Relaxed surfaces of TaNb (Pm-3m)

Miller indices refer to the conventional cell with roughly a = 3.3 Å. A slab's termination, or an adsorbate's site, needn't be the most stable one. Unless it was free, the lattice is the bulk crystal's, which may come from another functional.

A (110) slab (4 Nb and 4 Ta atoms), relaxed in r2SCAN:
8
Lattice="3.3048 0 0 0 4.6737 0 0 0 21.9106" pbc="T T F"
Nb 1.652 2.337 7.528
Ta 0 0 7.601
Nb 1.652 0 9.79
Ta 0 2.337 9.781
Ta 0 0 12.13
Nb 1.652 2.337 12.121
Ta 0 2.337 14.31
Nb 1.652 0 14.383

A (110) slab with H added as an adsorbate (1 H, 16 Nb and 16 Ta atoms), relaxed in r2SCAN with the first 16 atoms held:
33
Lattice="6.6097 4.6737 0 -6.6097 4.6737 0 0 0 21.9106" pbc="T T F"
Nb -1.652 2.337 6.278
Nb 1.652 2.337 6.278
Nb -1.652 7.011 6.278
Nb 1.652 7.011 6.278
Ta 0 0 6.351
Ta -3.305 4.674 6.351
Ta 0 4.674 6.351
Ta 3.305 4.674 6.351
Ta -3.305 2.337 8.531
Ta 0 2.337 8.531
Ta 3.305 2.337 8.531
Nb -4.957 4.674 8.54
Nb -1.652 4.674 8.54
Nb 1.652 4.674 8.54
Nb 4.957 4.674 8.54
Ta 0 7.011 8.531
Nb -1.649 2.336 10.861
Nb 1.649 2.336 10.861
Ta -3.307 4.676 10.882
Ta 0 4.682 10.894
Ta 3.307 4.676 10.882
Nb -1.657 7.009 10.871
Nb 1.657 7.009 10.871
Ta 0 9.342 10.884
Ta -3.29 2.328 13.047
Ta 3.29 2.328 13.047
Ta 0 7.052 13.046
Ta 0 2.313 13.064
Nb -4.935 4.667 13.152
Nb -1.64 4.694 13.18
Nb 1.64 4.694 13.18
Nb 4.935 4.667 13.152
H 0 3.966 14.18

A (110) slab with H added as an adsorbate (1 H, 16 Nb and 16 Ta atoms), relaxed in r2SCAN with the first 16 atoms held:
33
Lattice="6.6097 4.6737 0 -6.6097 4.6737 0 0 0 21.9106" pbc="T T F"
Nb -1.652 2.337 6.278
Nb 1.652 2.337 6.278
Nb -1.652 7.011 6.278
Nb 1.652 7.011 6.278
Ta 0 0 6.351
Ta -3.305 4.674 6.351
Ta 0 4.674 6.351
Ta 3.305 4.674 6.351
Ta -3.305 2.337 8.531
Ta 0 2.337 8.531
Ta 3.305 2.337 8.531
Nb -4.957 4.674 8.54
Nb -1.652 4.674 8.54
Nb 1.652 4.674 8.54
Nb 4.957 4.674 8.54
Ta 0 7.011 8.531
Nb -1.652 2.348 10.884
Nb 1.651 2.337 10.859
Ta -3.311 4.67 10.89
Ta 0.006 4.67 10.89
Ta 3.306 4.672 10.879
Nb -1.652 7.009 10.863
Nb 1.654 7.011 10.859
Ta -0.002 9.345 10.879
Ta 3.266 2.32 13.059
Ta -3.28 2.366 13.098
Ta -0.025 2.366 13.098
Nb -4.981 4.646 13.145
Nb 1.676 4.646 13.145
Nb 4.957 4.637 13.125
Nb -1.652 4.74 13.133
Ta 0.039 6.994 13.059
H -1.652 1.726 14.16

A (110) slab with S added as an adsorbate (16 Nb, 1 S and 16 Ta atoms), relaxed in r2SCAN with the first 16 atoms held:
33
Lattice="6.6097 4.6737 0 -6.6097 4.6737 0 0 0 21.9106" pbc="T T F"
Nb -1.652 2.337 6.278
Nb 1.652 2.337 6.278
Nb -1.652 7.011 6.278
Nb 1.652 7.011 6.278
Ta 0 0 6.351
Ta -3.305 4.674 6.351
Ta 0 4.674 6.351
Ta 3.305 4.674 6.351
Ta -3.305 2.337 8.531
Ta 0 2.337 8.531
Ta 3.305 2.337 8.531
Nb -4.957 4.674 8.54
Nb -1.652 4.674 8.54
Nb 1.652 4.674 8.54
Nb 4.957 4.674 8.54
Ta 0 7.011 8.531
Nb 1.671 2.336 10.838
Nb 1.634 7.01 10.838
Nb -1.652 2.336 10.885
Ta -3.296 4.677 10.888
Ta -0.009 4.677 10.888
Ta 3.314 4.668 10.888
Ta 6.601 4.668 10.888
Nb -1.652 7.01 10.882
Ta 0.091 2.335 13.092
Nb -4.958 4.671 13.097
Nb 1.653 4.671 13.097
Ta -3.277 7.008 13.084
Ta -0.028 7.008 13.084
Ta 3.213 7.008 13.092
Nb -1.652 4.67 13.219
Nb 4.957 4.673 13.219
S -1.652 2.333 14.769

A (110) slab with S added as an adsorbate (16 Nb, 1 S and 16 Ta atoms), relaxed in r2SCAN with the first 16 atoms held:
33
Lattice="6.6097 4.6737 0 -6.6097 4.6737 0 0 0 21.9106" pbc="T T F"
Nb -1.652 2.337 6.278
Nb 1.652 2.337 6.278
Nb -1.652 7.011 6.278
Nb 1.652 7.011 6.278
Ta 0 0 6.351
Ta -3.305 4.674 6.351
Ta 0 4.674 6.351
Ta 3.305 4.674 6.351
Ta -3.305 2.337 8.531
Ta 0 2.337 8.531
Ta 3.305 2.337 8.531
Nb -4.957 4.674 8.54
Nb -1.652 4.674 8.54
Nb 1.652 4.674 8.54
Nb 4.957 4.674 8.54
Ta 0 7.011 8.531
Ta 0 0 10.877
Nb -1.641 2.344 10.873
Nb 1.641 2.344 10.873
Ta -3.274 4.673 10.852
Ta 0 4.673 10.908
Ta 3.274 4.673 10.852
Nb -1.64 7.003 10.873
Nb 1.641 7.003 10.873
Ta -3.305 2.336 13.014
Ta -3.304 7.01 13.014
Ta 0 2.299 13.146
Nb -4.845 4.674 13.15
Nb 4.847 4.674 13.15
Ta 0.001 7.049 13.147
Nb -1.608 4.673 13.175
Nb 1.61 4.673 13.175
S 0.001 0 14.801
